Relaxed structures from a DFT study of the reaction Si-CH3 + NH3 → Si-NH2 + CH4 of one molecule with one Si-CH3 bond in hydrogenated amorphous silicon carbonitride (SiCN:H) with 39% H (modelled as Si36N22C28H54)

They can include metastable forms, forms that only their symmetry keeps from distorting, and reference structures, such as a clean host or a free molecule. Many lattices were held, and may come from another functional. Learned potentials proposed many of the starting structures, and made any amorphous part.

A cell of the film after the reaction, with the volatile product taken out (27 C, 53 H, 23 N and 36 Si atoms), relaxed in r2SCAN+rVV10:
139
Lattice="11.5422 -0.4428 -0.017 -0.4551 11.1188 -0.7802 -0.0184 -0.7588 11.5805" pbc="T T T"
Si 1.359 5.194 -0.083
Si 5.319 7.389 -0.149
Si 2.396 2.271 -0.026
N 11.186 4.216 0.005
H 2.844 7.926 0.08
H 4.316 0.811 0.247
Si 4.609 4.481 0.151
H 5.916 8.62 0.44
N 5.488 3.03 0.464
H 1.37 6.51 0.618
Si 11.072 2.629 0.72
C 2.674 4.043 0.705
H 2.877 -0.022 0.819
H 9.64 2.232 0.821
C 3.413 0.936 0.853
H 10.581 10.414 0.898
Si 7.573 5.424 0.995
C 5.655 5.888 0.959
H 8.28 7.705 1.323
H 1.244 -0.025 1.746
Si 6.11 3.07 2.039
H 9.465 6.62 1.979
C 8.384 6.812 1.958
N 7.635 3.962 2.051
H 4.358 9.195 2.071
H -0.022 10.219 2.266
C 0.345 -0.056 2.356
C 0.305 3.109 2.401
Si 2.041 3.796 2.482
H 6.802 9.053 2.471
H 2.764 10.243 2.483
Si 3.92 1.285 2.608
H 9.269 1.03 2.8
N 5.755 1.551 2.805
Si 5.37 5.759 2.855
H 11.246 3.354 2.991
N 5.042 4.072 2.972
H 10.233 4.952 3.045
H 1.079 5.835 3.07
N 6.469 8.451 3.224
Si -0.008 1.516 3.311
N 2.987 2.615 3.32
N 1.855 5.279 3.437
N 4.18 6.943 3.428
Si 4.75 8.583 3.352
N 9.837 1.011 3.649
Si 7.635 7.235 3.627
N 3.44 0.03 3.655
Si 7.986 4.356 3.777
H -0.174 7.52 3.932
H 7.074 10.336 3.909
C 9.762 4.95 4.037
H 10.389 9.621 4.023
C 6.739 5.742 4.188
Si 4.171 3.343 4.324
Si 2.975 6.163 4.409
Si 6.389 1.571 4.472
H 0.716 1.574 4.595
H 10.256 4.161 4.619
N 8.881 7.637 4.73
N 4.11 9.522 4.69
Si 10.256 6.598 4.796
C 7.75 2.865 4.861
C 10.981 9.772 4.925
C 7.442 0.196 5.14
Si 8.922 1.316 5.065
H 8.914 8.537 5.185
H -0.085 9.273 5.222
Si 3.92 0.066 5.292
C 3.936 4.871 5.323
C 4.832 1.842 5.408
H 0.716 -0.223 5.477
N 2.406 7.328 5.619
Si 5.649 5.61 5.763
H 6.191 8.023 5.866
Si 3.782 8.419 6.024
H 11.041 1.578 6.122
H 0.888 4.432 6.085
H 7.091 0.054 6.17
H 2.858 0.151 6.327
C 5.39 7.417 6.316
H 7.74 9.669 6.448
C 10.082 1.197 6.525
C 10.873 6.601 6.572
Si 7.745 3.418 6.675
Si 1.188 6.794 6.815
C 1.328 4.965 6.939
H 10.591 7.612 6.912
Si 3.141 4.692 6.951
Si 10.561 -0.515 7.125
Si 5.041 2.624 7.078
C 8.589 9.809 7.122
N 9.366 3.9 7.17
C 6.155 4.287 7.162
H 3.208 10.36 7.221
H 7.632 2.093 7.367
H 5.522 7.523 7.396
N 3.489 9.402 7.396
N 3.486 3.143 7.598
H 8.81 8.85 7.603
Si 9.859 5.474 7.752
H 7.818 6.721 7.788
Si 9.985 2.395 7.929
H 1.261 -0.465 7.973
H 5.56 1.669 8.095
N 3.917 5.764 8.136
H 2.906 8.986 8.118
N 8.544 6.344 8.394
N 1.688 7.302 8.438
H -0.375 10.238 8.429
C 0.351 -0.107 8.478
N 0.118 2.803 8.53
Si 0.661 4.433 8.604
H 8.703 -0.624 8.692
Si 5.378 5.027 8.81
H 1.033 7.889 8.948
H 3.328 0.878 9.246
Si 3.236 3.27 9.302
C 10.767 4.983 9.256
H 6.112 7.291 9.277
Si 0.815 1.442 9.389
Si 2.787 6.27 9.35
C 9.169 2.309 9.604
H 8.075 2.353 9.617
C 2.675 1.607 9.732
C 2.007 4.616 9.786
H 11.167 5.847 9.804
C 6.215 6.344 9.833
N 4.72 3.873 9.993
Si 8.031 6.175 10.044
H 9.48 1.395 10.125
Si 9.866 3.868 10.468
H 3.736 8.173 10.543
C 3.553 7.125 10.841
H 8.597 7.334 10.794
N 8.405 4.721 11.006
C 0.513 1.197 11.261
H 5.95 1.857 11.252
H 0.267 0.14 11.426

A cell of the film after the reaction, with the volatile product taken out (27 C, 53 H, 23 N and 36 Si atoms), relaxed in r2SCAN+rVV10:
139
Lattice="11.5422 -0.4428 -0.017 -0.4551 11.1188 -0.7802 -0.0184 -0.7588 11.5805" pbc="T T T"
Si 1.371 5.19 -0.063
Si 5.331 7.386 -0.126
Si 2.407 2.264 -0.009
N 11.198 4.212 0.025
H 2.854 7.907 0.108
Si 4.62 4.478 0.173
H 4.333 0.817 0.272
N 5.5 3.027 0.485
H 5.928 8.618 0.459
H 1.381 6.505 0.64
Si 11.084 2.626 0.741
C 2.686 4.038 0.725
H 2.895 -0.027 0.837
H 9.651 2.23 0.844
C 3.426 0.934 0.874
H 10.597 10.414 0.918
Si 7.584 5.42 1.017
C 5.667 5.885 0.981
H 8.296 7.701 1.343
H 1.26 -0.021 1.768
H 9.478 6.613 2
C 8.398 6.808 1.979
Si 6.121 3.067 2.063
N 7.647 3.958 2.072
H 4.375 9.194 2.093
H -0.007 10.221 2.287
C 0.36 -0.054 2.377
C 0.317 3.11 2.422
Si 2.054 3.795 2.503
H 6.817 9.046 2.487
H 2.765 10.239 2.498
Si 3.931 1.28 2.631
H 9.28 1.039 2.818
N 5.766 1.548 2.828
Si 5.381 5.758 2.878
H 11.258 3.355 3.011
N 5.051 4.071 2.993
H 10.244 4.949 3.07
H 1.096 5.836 3.089
N 6.485 8.448 3.244
Si 0.004 1.517 3.332
N 2.998 2.612 3.341
Si 4.767 8.585 3.376
N 1.87 5.281 3.459
N 4.194 6.944 3.451
Si 7.649 7.231 3.648
N 3.455 0.022 3.672
N 9.848 1.013 3.667
Si 7.997 4.351 3.799
H 7.086 10.331 3.932
H -0.164 7.516 3.955
H 10.397 9.616 4.037
C 9.773 4.946 4.061
C 6.752 5.738 4.208
Si 4.182 3.34 4.347
Si 2.989 6.165 4.433
Si 6.397 1.566 4.496
H 0.726 1.575 4.617
H 10.267 4.156 4.643
N 4.131 9.521 4.717
Si 10.267 6.593 4.82
N 8.89 7.631 4.757
C 7.76 2.86 4.883
C 10.992 9.769 4.937
Si 8.934 1.313 5.085
C 7.455 0.192 5.161
H 8.939 8.545 5.183
H -0.072 9.271 5.235
Si 3.909 0.058 5.32
C 3.948 4.87 5.345
C 4.84 1.837 5.43
H 0.727 -0.228 5.485
N 2.419 7.332 5.649
Si 5.663 5.606 5.783
H 6.218 8.015 5.876
Si 3.79 8.415 6.043
H 11.052 1.581 6.141
H 0.902 4.43 6.106
H 7.106 0.052 6.192
H 2.833 0.148 6.326
C 5.412 7.419 6.331
C 10.095 1.195 6.544
H 7.762 9.678 6.474
C 10.884 6.599 6.595
Si 7.757 3.414 6.696
Si 1.198 6.794 6.841
H 10.603 7.611 6.934
Si 3.154 4.692 6.973
C 1.341 4.965 6.959
Si 10.585 -0.515 7.144
Si 5.049 2.621 7.097
C 8.614 9.81 7.146
N 9.376 3.899 7.192
C 6.167 4.284 7.185
H 7.644 2.09 7.388
H 5.549 7.513 7.412
N 3.398 9.419 7.377
N 3.499 3.144 7.619
H 8.832 8.847 7.62
H 4.109 10.081 7.672
Si 9.87 5.472 7.774
H 7.828 6.715 7.81
Si 9.997 2.393 7.949
H 1.305 -0.434 7.988
H 5.569 1.664 8.116
N 3.93 5.765 8.158
H 2.938 8.972 8.165
N 8.555 6.342 8.416
H -0.331 10.229 8.431
C 0.38 -0.103 8.486
N 1.699 7.304 8.461
N 0.128 2.804 8.551
Si 0.673 4.432 8.625
H 8.74 -0.624 8.721
Si 5.389 5.024 8.832
H 1.031 7.873 8.976
H 3.289 0.858 9.226
Si 3.248 3.264 9.323
C 10.779 4.982 9.278
H 6.127 7.286 9.298
Si 0.825 1.441 9.409
Si 2.799 6.269 9.371
C 9.18 2.307 9.624
H 8.086 2.352 9.637
C 2.684 1.603 9.75
C 2.02 4.615 9.807
H 11.177 5.847 9.827
C 6.227 6.339 9.856
N 4.732 3.87 10.015
H 9.491 1.393 10.145
Si 8.043 6.171 10.066
Si 9.878 3.865 10.489
H 3.736 8.174 10.584
H 8.608 7.33 10.817
C 3.563 7.12 10.867
N 8.416 4.717 11.028
C 0.523 1.191 11.282
H 5.985 1.881 11.274
H 0.274 0.135 11.445

A cell of the film with the gas or its products, at a minimum along the reaction's path (28 C, 57 H, 23 N and 36 Si atoms), relaxed in r2SCAN+rVV10:
144
Lattice="11.2074 -0.1609 0 -0.1613 11.5685 -0.4409 -0.002 -0.445 11.0987" pbc="T T T"
C 5.546 8.326 -0.255
C 1.01 7.935 -0.149
Si 3.716 2.129 -0.023
N 8.163 6.796 0.082
N 3.364 3.822 0.214
H 0.086 8.452 0.151
C 5.63 2.357 0.318
N 6.514 10.94 0.265
Si 7.539 5.202 0.351
Si 4.708 6.803 0.398
H 6.199 0.259 0.701
N 5.798 5.407 0.7
H 1.561 7.632 0.736
H 10.036 10.549 0.666
N 9.027 10.535 0.793
Si 2.827 11.019 0.845
H 8.602 7.234 0.889
Si 5.778 9.617 1.021
Si 4.912 3.956 1.056
H 9.463 3.969 1.149
H 5.927 1.778 1.202
N 3.172 1.187 1.321
H 0.605 11.27 1.408
C 8.59 4.377 1.672
N 4.254 10.204 1.662
H 3.097 8.01 1.757
H 0.31 2.221 1.898
C 3.723 7.133 1.922
C 1.382 10.743 1.97
H 8.083 3.52 2.137
H 3.075 6.271 2.112
N 7.038 9.062 2.051
H 1.089 9.688 2.059
Si 8.534 9.858 2.353
H 8.946 5.046 2.457
H 0.266 4.749 2.59
H 6.922 8.19 2.566
H 10.41 10.992 2.598
H 9.511 8.78 2.671
C 4.291 3.6 2.757
H 6.565 5.579 2.841
H 4.316 7.334 2.809
Si 3.449 1.927 2.929
H 3.597 4.41 3.011
H 5.696 1.215 3.314
Si 4.418 10.711 3.333
Si 0.419 2.533 3.35
H 5.069 3.597 3.522
N 0.469 4.251 3.451
N 7.067 5.642 3.73
C 4.741 0.946 3.785
H 1.226 7.211 3.778
H 5.652 7.531 3.838
H 7.513 4.735 3.859
N 8.443 10.845 3.895
H 9.371 2.133 3.977
C 1.955 1.754 4.093
Si 1.718 -0.169 4.163
N 10.258 1.694 4.224
H 3.8 6.105 4.178
Si 10.188 -0.038 4.341
N 5.772 10.093 4.293
N 2.928 10.506 4.252
H 6.327 5.677 4.429
H 7.108 1.904 4.649
C 1.281 6.829 4.809
N 0.196 11.146 4.83
H 4.932 4.627 4.949
Si 0.504 5.117 4.944
H 9.364 5.749 5.009
Si 5.678 8.48 4.956
Si 7.085 11.08 4.995
Si 3.098 6.794 5.258
H 8.121 8.174 5.272
H 0.713 7.534 5.43
Si 4.952 1.26 5.601
C 6.811 1.358 5.554
C 10.002 5.135 5.658
H 9.538 4.147 5.758
C 3.983 8.381 5.798
Si 2.171 2.533 5.855
H 7.221 4.503 5.937
C 7.265 7.955 5.925
Si 3.351 10.163 5.889
N 1.51 4.152 5.978
H 7.205 6.866 6.035
C 3.972 2.614 6.446
Si 4.791 4.35 6.387
H 9.469 1.872 6.5
N 4.635 -0.107 6.709
H 10.009 5.599 6.652
C 6.65 4.141 6.801
H 0.135 2.16 6.913
C 3.623 5.813 6.869
C 7.261 10.655 6.887
Si 0.706 -0.129 6.986
C 1.093 1.673 7.144
Si 7.188 2.339 7.085
C 2.021 10.418 7.166
H 1.574 9.431 7.325
Si 2.013 5.017 7.405
Si 4.158 7.508 7.418
H 10.096 9.71 7.381
C 8.945 1.859 7.463
Si 7.159 8.871 7.541
H 6.946 4.798 7.626
C 10.293 10.767 7.618
H 1.03 6.109 7.661
Si 5.819 -0.191 7.988
N 5.646 8.134 8.034
Si 8.804 0.117 8.192
H 9.506 2.476 8.172
Si 4.413 2.239 8.253
C 6.112 1.57 8.416
H 10.725 10.746 8.635
Si 1.559 2.256 8.838
N 2.014 3.956 8.796
N 3.252 8.117 8.811
H 0.678 8.75 8.763
Si 2.928 11.013 8.774
N 4.635 3.843 8.884
C 4.75 10.585 8.981
H 7.651 4.039 9.084
H 6.931 6.255 9.108
H 5.558 4.068 9.242
H 9.113 8.613 9.185
C 8.036 8.831 9.29
C 3.113 1.31 9.353
Si 4.798 8.776 9.384
H 3.344 6.615 9.659
Si 1.818 8.599 9.696
H 0.443 2.057 9.808
Si 3.313 4.313 9.886
C 8.349 0.449 10.031
C 7.829 3.55 10.044
Si 6.965 1.846 10.059
H 8.917 3.395 10.063
Si 7.222 7.327 10.097
H 5.134 -0.344 10.278
N 2.346 10.17 10.287
N 3.517 5.891 10.36
H 0.703 6.579 10.419
H 9.254 0.924 10.452
Si 7.988 10.382 10.512

A cell of the film with the gas or its products, at a minimum along the reaction's path (28 C, 57 H, 23 N and 36 Si atoms), relaxed in r2SCAN+rVV10:
144
Lattice="11.2074 -0.1609 0 -0.1613 11.5685 -0.4409 -0.002 -0.445 11.0987" pbc="T T T"
C 5.374 8.339 -0.181
C 0.836 8.004 -0.118
Si 3.575 2.133 0.06
H -0.064 8.561 0.183
N 3.188 3.819 0.303
N 7.949 6.806 0.256
N 6.372 10.948 0.313
C 5.465 2.372 0.422
C 10.978 4.749 0.415
Si 4.482 6.851 0.487
H 0.837 4.991 0.64
Si 7.268 5.251 0.617
H 10.626 3.761 0.719
H 6.12 0.295 0.831
N 5.535 5.46 0.797
H 1.357 7.645 0.763
H 9.902 10.604 0.773
H 10.412 5.535 0.922
N 8.893 10.548 0.889
Si 2.699 11.025 0.92
H 8.363 7.285 1.053
Si 5.633 9.638 1.079
Si 4.725 3.975 1.163
H 5.755 1.811 1.32
N 3.029 1.189 1.406
H 0.476 11.254 1.499
N 4.129 10.226 1.74
H 2.849 8.082 1.827
H 0.202 2.165 2.001
C 3.507 7.234 2.01
N 7.777 4.612 2.14
N 6.893 9.088 2.113
H 0.972 9.674 2.139
C 1.262 10.729 2.05
H 2.892 6.357 2.244
H 8.745 4.345 2.295
Si 8.398 9.857 2.436
H 0.305 4.709 2.653
H 6.728 8.24 2.651
H 9.35 8.751 2.747
H 10.288 10.946 2.693
C 4.105 3.611 2.859
H 4.111 7.481 2.88
Si 3.323 1.916 3.015
H 7.393 5.034 2.981
H 3.38 4.399 3.097
H 5.592 1.24 3.394
Si 0.297 2.497 3.449
Si 4.316 10.717 3.412
N 0.283 4.216 3.539
H 4.879 3.642 3.626
H 1.126 7.185 3.829
C 4.643 0.955 3.867
H 5.636 7.434 3.933
N 8.327 10.818 3.992
H 9.247 2.087 4.06
Si 1.609 -0.185 4.247
C 1.841 1.733 4.184
H 3.713 6.094 4.228
N 10.136 1.658 4.319
N 2.83 10.508 4.328
Si 10.074 -0.074 4.435
N 5.665 10.071 4.373
H 7.03 1.901 4.75
C 1.184 6.805 4.86
N 0.088 11.119 4.916
H 5.017 4.703 5.008
Si 0.393 5.1 5.018
Si 5.59 8.449 5.025
H 9.267 5.726 5.052
Si 6.974 11.069 5.092
Si 3.005 6.778 5.308
H 8.042 8.194 5.378
H 0.62 7.516 5.479
Si 4.863 1.274 5.682
C 6.722 1.355 5.652
C 9.893 5.137 5.736
C 3.889 8.369 5.85
Si 2.083 2.529 5.93
H 9.429 4.152 5.859
N 1.408 4.143 6.046
C 7.176 7.947 6.01
Si 3.266 10.167 5.96
H 7.175 4.56 6.111
H 7.12 6.854 6.108
Si 4.748 4.379 6.427
C 3.897 2.647 6.511
H 9.392 1.902 6.636
H 9.881 5.639 6.71
N 4.544 -0.094 6.788
C 6.58 4.15 6.938
C 3.538 5.8 6.92
H 0.047 2.155 6.97
C 7.155 10.652 6.984
Si 0.606 -0.136 7.066
C 1.001 1.664 7.21
Si 7.098 2.342 7.187
C 1.93 10.419 7.233
H 1.49 9.43 7.388
Si 1.929 5.007 7.465
Si 4.048 7.501 7.477
H 10.002 9.714 7.509
C 8.848 1.869 7.587
Si 7.047 8.862 7.636
H 0.955 6.109 7.723
C 10.196 10.777 7.718
H 6.848 4.739 7.822
Si 5.718 -0.171 8.082
N 5.529 8.128 8.107
Si 8.7 0.12 8.295
Si 4.32 2.279 8.342
H 9.386 2.478 8.324
C 6.017 1.597 8.527
H 10.637 10.782 8.732
H 0.561 8.797 8.801
Si 2.828 11.029 8.839
Si 1.456 2.25 8.9
N 1.91 3.947 8.851
N 3.122 8.121 8.857
N 4.525 3.863 9.015
C 4.637 10.59 9.051
H 6.793 6.235 9.223
H 8.979 8.579 9.305
C 3.01 1.321 9.419
H 5.446 4.095 9.375
H 7.838 4.07 9.442
Si 4.663 8.781 9.444
C 7.904 8.811 9.397
H 3.13 6.615 9.735
Si 1.692 8.632 9.74
H 0.339 2.04 9.865
Si 3.174 4.319 9.979
C 8.231 0.449 10.131
Si 6.84 1.865 10.203
Si 7.06 7.315 10.21
H 5.022 -0.361 10.364
C 7.751 3.538 10.399
H 10.841 4.419 10.437
H 0.487 6.683 10.424
N 2.239 10.187 10.351
N 3.291 5.909 10.457
H 9.14 0.914 10.555
H 8.795 3.292 10.643
Si 7.862 10.379 10.597

A cell of the film after the reaction, with the volatile product taken out (27 C, 53 H, 23 N and 36 Si atoms), relaxed in r2SCAN+rVV10:
139
Lattice="11.2074 -0.1609 0 -0.1613 11.5685 -0.4409 -0.002 -0.445 11.0987" pbc="T T T"
C 5.377 8.34 -0.178
C 0.835 7.959 -0.113
Si 3.57 2.135 0.062
H -0.078 8.5 0.178
N 3.18 3.822 0.311
N 7.959 6.809 0.254
N 6.369 10.949 0.316
C 5.463 2.376 0.421
Si 4.493 6.849 0.49
Si 7.284 5.252 0.624
H 6.114 0.296 0.828
N 5.548 5.457 0.798
H 1.362 7.629 0.776
H 9.899 10.603 0.772
N 8.891 10.546 0.889
Si 2.695 11.02 0.924
H 8.39 7.284 1.043
Si 5.631 9.639 1.084
Si 4.726 3.977 1.162
H 5.753 1.817 1.32
N 3.031 1.185 1.406
H 0.472 11.251 1.499
N 4.125 10.223 1.745
H 2.857 8.074 1.829
H 0.207 2.176 1.975
C 3.519 7.229 2.013
N 7.807 4.621 2.144
N 6.891 9.091 2.119
H 0.967 9.673 2.144
C 1.256 10.728 2.053
H 2.908 6.351 2.248
H 8.778 4.355 2.284
Si 8.396 9.864 2.44
H 0.514 4.7 2.627
H 6.731 8.242 2.655
H 10.284 10.967 2.69
H 9.35 8.763 2.759
C 4.112 3.609 2.859
H 4.122 7.48 2.882
Si 3.324 1.915 3.015
H 7.448 5.064 2.986
H 3.394 4.4 3.11
H 5.59 1.239 3.399
Si 0.296 2.506 3.425
Si 4.31 10.717 3.416
N 0.281 4.232 3.498
H 4.892 3.632 3.621
H 1.128 7.199 3.824
C 4.639 0.954 3.87
H 5.634 7.437 3.938
H 9.246 2.109 4.04
N 8.322 10.836 3.991
Si 1.602 -0.179 4.247
C 1.836 1.739 4.176
H 3.715 6.096 4.231
N 10.136 1.682 4.303
N 2.823 10.513 4.333
Si 10.069 -0.052 4.431
N 5.66 10.075 4.378
H 7.02 1.906 4.755
C 1.184 6.807 4.85
N 0.079 11.134 4.915
H 5.011 4.697 5.012
Si 0.394 5.101 4.993
H 9.266 5.723 5.023
Si 5.586 8.452 5.029
Si 6.969 11.075 5.095
Si 3.003 6.779 5.308
H 8.038 8.198 5.381
H 0.615 7.51 5.475
Si 4.855 1.275 5.686
C 6.713 1.359 5.657
C 9.886 5.117 5.697
H 9.423 4.129 5.79
Si 2.073 2.533 5.928
C 3.883 8.371 5.853
N 1.402 4.149 6.037
C 7.173 7.95 6.013
Si 3.257 10.17 5.965
H 7.168 4.568 6.127
H 7.118 6.856 6.11
Si 4.739 4.378 6.432
C 3.887 2.647 6.515
H 9.381 1.902 6.634
H 9.868 5.591 6.684
N 4.536 -0.092 6.794
C 6.571 4.153 6.949
C 3.53 5.802 6.921
H 0.037 2.162 6.971
C 7.147 10.655 6.987
Si 0.597 -0.13 7.067
C 0.991 1.672 7.213
Si 7.089 2.345 7.192
C 1.918 10.42 7.236
H 1.475 9.432 7.391
Si 1.917 5.012 7.462
Si 4.043 7.501 7.48
H 9.995 9.716 7.501
C 8.84 1.87 7.587
Si 7.041 8.864 7.638
H 0.945 6.117 7.71
C 10.189 10.778 7.717
H 6.834 4.736 7.838
Si 5.71 -0.169 8.089
N 5.524 8.13 8.11
Si 8.693 0.121 8.296
Si 4.309 2.277 8.347
H 9.381 2.478 8.321
C 6.011 1.601 8.534
H 10.628 10.776 8.73
H 0.553 8.781 8.809
Si 2.813 11.025 8.847
Si 1.442 2.26 8.906
N 1.893 3.96 8.857
N 3.119 8.117 8.861
N 4.509 3.861 9.02
C 4.626 10.59 9.057
H 6.791 6.236 9.227
H 8.977 8.584 9.302
C 2.995 1.321 9.425
H 5.429 4.097 9.378
Si 4.658 8.781 9.448
C 7.901 8.813 9.397
H 7.875 4.063 9.458
H 3.144 6.615 9.736
Si 1.685 8.611 9.748
H 0.322 2.06 9.872
Si 3.16 4.322 9.986
C 8.229 0.447 10.133
Si 6.845 1.866 10.208
Si 7.063 7.317 10.212
H 5.011 -0.36 10.37
C 7.779 3.533 10.415
H 0.508 6.617 10.441
N 2.227 10.171 10.359
N 3.303 5.91 10.46
H 9.139 0.91 10.556
Si 7.858 10.379 10.599
H 8.824 3.284 10.671

A cell of the film after the gas was taken out (28 C, 54 H, 22 N and 36 Si atoms), relaxed in r2SCAN+rVV10:
140
Lattice="11.2074 -0.1609 0 -0.1613 11.5685 -0.4409 -0.002 -0.445 11.0987" pbc="T T T"
C 5.516 8.324 -0.287
C 0.971 7.944 -0.226
Si 3.701 2.119 -0.051
H 0.06 8.489 0.066
N 3.304 3.804 0.196
N 8.098 6.797 0.157
N 6.51 10.935 0.211
C 5.599 2.365 0.313
Si 4.626 6.832 0.375
Si 7.424 5.239 0.513
H 6.245 0.277 0.709
N 5.675 5.435 0.669
H 1.498 7.612 0.663
H 10.039 10.585 0.661
N 9.031 10.533 0.78
Si 2.834 11.002 0.813
H 8.522 7.28 0.945
Si 4.844 3.968 1.043
Si 5.771 9.623 0.975
H 5.872 1.792 1.209
N 3.17 1.168 1.295
H 0.612 11.235 1.388
N 4.265 10.207 1.635
H 2.994 8.059 1.718
H 0.345 2.165 1.867
C 3.655 7.213 1.901
C 1.395 10.711 1.943
N 7.033 9.076 2.01
H 1.105 9.656 2.034
H 3.043 6.336 2.138
C 8.075 4.625 2.155
H 9.169 4.672 2.221
H 7.787 3.575 2.312
Si 8.536 9.853 2.332
H 0.63 4.689 2.507
H 6.871 8.228 2.549
H 10.422 10.963 2.578
C 4.245 3.596 2.745
H 9.491 8.752 2.65
H 4.261 7.463 2.768
Si 3.463 1.899 2.905
H 3.52 4.381 2.996
H 7.653 5.206 2.985
H 5.732 1.219 3.289
Si 0.442 2.495 3.315
Si 4.45 10.701 3.306
N 0.463 4.217 3.391
H 5.024 3.628 3.507
H 1.271 7.189 3.717
Si 1.58 11.372 3.695
C 4.779 0.939 3.76
H 5.774 7.424 3.827
N 8.462 10.826 3.881
H 9.398 2.119 3.957
C 1.979 1.72 4.066
H 3.858 6.083 4.12
N 10.283 1.674 4.199
N 2.963 10.496 4.222
Si 10.209 -0.06 4.32
N 5.801 10.06 4.267
H 7.162 1.891 4.648
C 1.328 6.796 4.743
N 0.217 11.118 4.803
H 5.143 4.676 4.896
Si 0.543 5.088 4.88
H 9.41 5.703 4.912
Si 5.728 8.437 4.919
Si 7.109 11.06 4.985
Si 3.146 6.766 5.198
H 8.18 8.184 5.272
H 0.76 7.497 5.369
C 6.852 1.344 5.547
Si 4.994 1.259 5.576
C 10.036 5.106 5.586
H 9.573 4.119 5.691
C 4.026 8.357 5.744
Si 2.213 2.517 5.817
N 1.545 4.133 5.927
C 7.315 7.935 5.903
Si 3.397 10.153 5.854
H 7.303 4.546 6.003
H 7.26 6.841 5.997
Si 4.877 4.361 6.317
C 4.026 2.63 6.405
H 9.519 1.888 6.525
H 10.026 5.588 6.57
N 4.675 -0.109 6.683
C 6.709 4.137 6.832
C 3.672 5.786 6.811
H 0.176 2.146 6.858
C 7.287 10.639 6.878
Si 0.736 -0.146 6.955
C 1.13 1.656 7.101
Si 7.227 2.331 7.082
C 2.057 10.404 7.124
H 1.614 9.416 7.279
Si 2.058 4.997 7.351
Si 4.185 7.485 7.37
H 10.134 9.702 7.397
C 8.978 1.856 7.478
Si 7.182 8.847 7.529
H 1.087 6.102 7.601
C 10.328 10.764 7.608
H 6.973 4.73 7.715
Si 5.849 -0.186 7.977
N 5.665 8.112 8.002
Si 8.832 0.107 8.187
Si 4.447 2.262 8.236
H 9.519 2.465 8.211
C 6.147 1.583 8.421
H 10.769 10.766 8.621
N 2.03 3.943 8.743
H 0.693 8.765 8.697
Si 2.952 11.008 8.735
Si 1.58 2.244 8.793
N 3.259 8.102 8.751
N 4.646 3.843 8.913
C 4.766 10.574 8.947
H 6.938 6.22 9.124
H 9.117 8.569 9.196
C 3.133 1.304 9.312
H 5.565 4.083 9.271
H 7.961 4.051 9.323
Si 4.798 8.764 9.338
C 8.041 8.798 9.29
H 3.275 6.6 9.622
Si 1.823 8.595 9.636
H 0.462 2.041 9.761
Si 3.293 4.308 9.872
C 8.365 0.434 10.024
Si 6.978 1.85 10.093
Si 7.203 7.302 10.108
N 2.366 10.155 10.248
H 5.149 -0.375 10.259
C 7.9 3.522 10.284
N 3.433 5.896 10.347
H 0.642 6.604 10.328
H 9.273 0.9 10.448
H 8.953 3.291 10.517
Si 7.997 10.365 10.49
